Relaxed structures from a DFT study of gaseous Hdmpd; name: 2,4-dimethyl-1,3-pentadiene

They can include metastable forms and fragments. An ion may have rearranged or come apart. Learned potentials proposed many of the starting structures.

The cation of the molecule with SMILES C=C(C)C=C(C)C (7 C and 12 H atoms, charge +1, doublet), relaxed in ωB97X-D3(BJ):
19
pbc="F F F"
C 2.131 -0.093 1.721
C 1.315 0.074 0.603
C 1.919 0.556 -0.687
C -0.056 -0.239 0.802
C -1.132 -0.184 -0.101
C -2.483 -0.567 0.385
C -1.026 0.235 -1.527
H 3.203 0.119 1.676
H 1.723 -0.443 2.674
H 2.995 0.737 -0.565
H 1.452 1.495 -1.019
H 1.788 -0.185 -1.489
H -0.317 -0.573 1.811
H -2.865 -1.398 -0.237
H -3.181 0.271 0.21
H -2.508 -0.856 1.443
H -0.655 1.271 -1.598
H -0.305 -0.396 -2.069
H -1.998 0.176 -2.033

The neutral form of the molecule with SMILES C=[C]C=C(C)C (6 C and 9 H atoms, doublet), relaxed in ωB97X-D3(BJ):
15
pbc="F F F"
C 2.904 -0.6 0.288
C 1.608 -0.773 0.258
C 0.267 -0.961 0.23
C -0.705 0.018 -0.041
C -2.165 -0.33 -0.037
C -0.338 1.439 -0.344
H 3.429 -0.318 1.212
H 3.525 -0.731 -0.61
H -0.084 -1.98 0.443
H -2.716 0.277 0.705
H -2.336 -1.391 0.195
H -2.627 -0.115 -1.019
H 0.75 1.597 -0.323
H -0.801 2.129 0.384
H -0.712 1.738 -1.341

The cation of the molecule with SMILES C=[C]C=C(C)C (6 C and 9 H atoms, charge +1, singlet), relaxed in ωB97X-D3(BJ):
15
pbc="F F F"
C 2.85 -0.561 0.236
C 1.574 -0.759 0.232
C 0.245 -1.006 0.235
C -0.691 0.017 -0.02
C -2.13 -0.325 -0.067
C -0.304 1.425 -0.256
H 3.367 -0.272 1.161
H 3.436 -0.683 -0.685
H -0.105 -2.023 0.44
H -2.761 0.508 0.276
H -2.37 -1.254 0.468
H -2.374 -0.481 -1.138
H 0.772 1.576 -0.398
H -0.636 2.004 0.626
H -0.872 1.833 -1.108

The anion of the molecule with SMILES C=[C]C=C(C)C (6 C and 9 H atoms, charge -1, singlet), relaxed in ωB97X-D3(BJ):
15
pbc="F F F"
C 2.512 -0.443 1.114
C 1.23 -0.582 1.505
C 0.169 -0.871 0.572
C -0.584 -0.031 -0.197
C -1.785 -0.51 -0.976
C -0.351 1.459 -0.216
H 3.328 -0.221 1.824
H 2.847 -0.536 0.054
H -0.141 -1.932 0.557
H -2.732 -0.06 -0.606
H -1.893 -1.607 -0.912
H -1.721 -0.245 -2.052
H 0.483 1.728 0.449
H -1.254 2.015 0.116
H -0.108 1.835 -1.231

The neutral form of the molecule with SMILES C=C(C)C=[C]C (6 C and 9 H atoms, doublet), relaxed in ωB97X-D3(BJ):
15
pbc="F F F"
C -1.768 -1.651 -0.074
C -1.015 -0.57 0.181
C -1.476 0.546 1.083
C 0.327 -0.432 -0.426
C 1.153 0.585 -0.246
C 2.492 1.031 -0.667
H -2.764 -1.767 0.364
H -1.41 -2.451 -0.729
H -1.49 1.502 0.536
H -0.778 0.672 1.927
H -2.481 0.35 1.482
H 0.65 -1.259 -1.083
H 2.445 1.996 -1.198
H 2.953 0.29 -1.348
H 3.162 1.159 0.199

The cation of the molecule with SMILES C=C(C)C=[C]C (6 C and 9 H atoms, charge +1, singlet), relaxed in ωB97X-D3(BJ):
15
pbc="F F F"
C -1.158 0.19 0.059
C -0.135 -0.827 0.54
C -0.091 -2.284 0.334
C 0.818 0.117 0.913
C 0.139 0.984 0.06
C 0.569 2.082 -0.821
H -1.876 0.504 0.829
H -1.654 0.01 -0.907
H 0.861 -2.729 0.645
H -0.293 -2.511 -0.727
H -0.926 -2.731 0.903
H 1.824 0.077 1.333
H 1.632 2.328 -0.708
H 0.342 1.826 -1.87
H -0.053 2.964 -0.584

The anion of the molecule with SMILES C=C(C)C=[C]C (6 C and 9 H atoms, charge -1, singlet), relaxed in ωB97X-D3(BJ):
15
pbc="F F F"
C -0.978 -1.969 0.774
C -0.781 -0.678 0.41
C -1.904 0.323 0.54
C 0.502 -0.184 -0.12
C 0.747 1.098 -0.496
C 2.154 1.337 -1.006
H -0.172 -2.707 0.684
H -1.941 -2.318 1.166
H -2.115 0.778 -0.44
H -1.589 1.157 1.186
H -2.819 -0.144 0.944
H 1.285 -0.98 -0.188
H 2.133 1.737 -2.039
H 2.818 0.432 -1.01
H 2.661 2.117 -0.406

The neutral form of the molecule with SMILES [CH]=C(C)C (4 C and 7 H atoms, doublet), relaxed in ωB97X-D3(BJ):
11
pbc="F F F"
C -0.234 1.556 -0.657
C -0.112 0.357 -0.145
C 1.243 -0.302 0.021
C -1.295 -0.458 0.315
H 0.422 2.321 -1.05
H 1.274 -1.243 -0.537
H 1.417 -0.54 1.075
H 2.052 0.339 -0.33
H -1.196 -0.702 1.377
H -1.339 -1.405 -0.233
H -2.232 0.078 0.164

The cation of the molecule with SMILES [CH]=C(C)C (4 C and 7 H atoms, charge +1, singlet), relaxed in ωB97X-D3(BJ):
11
pbc="F F F"
C 0.237 0.808 -0.066
C -0.669 -0.051 0.152
C -1.67 -1.022 0.394
C 1.703 0.627 -0.396
H -0.17 1.829 0.012
H -2.049 -1 1.418
H -1.094 -1.966 0.285
H -2.449 -1.034 -0.372
H 1.972 -0.426 -0.442
H 2.291 1.13 0.373
H 1.897 1.104 -1.358

The anion of the molecule with SMILES [CH]=C(C)C (4 C and 7 H atoms, charge -1, singlet), relaxed in ωB97X-D3(BJ):
11
pbc="F F F"
C 0.184 1.808 0.02
C 0.098 0.464 -0.003
C 1.321 -0.415 -0.209
C -1.171 -0.368 0.166
H -0.837 2.225 0.185
H 1.487 -1.099 0.64
H 2.203 0.217 -0.326
H 1.225 -1.055 -1.103
H -2.04 0.28 0.312
H -1.365 -1.007 -0.711
H -1.104 -1.051 1.029
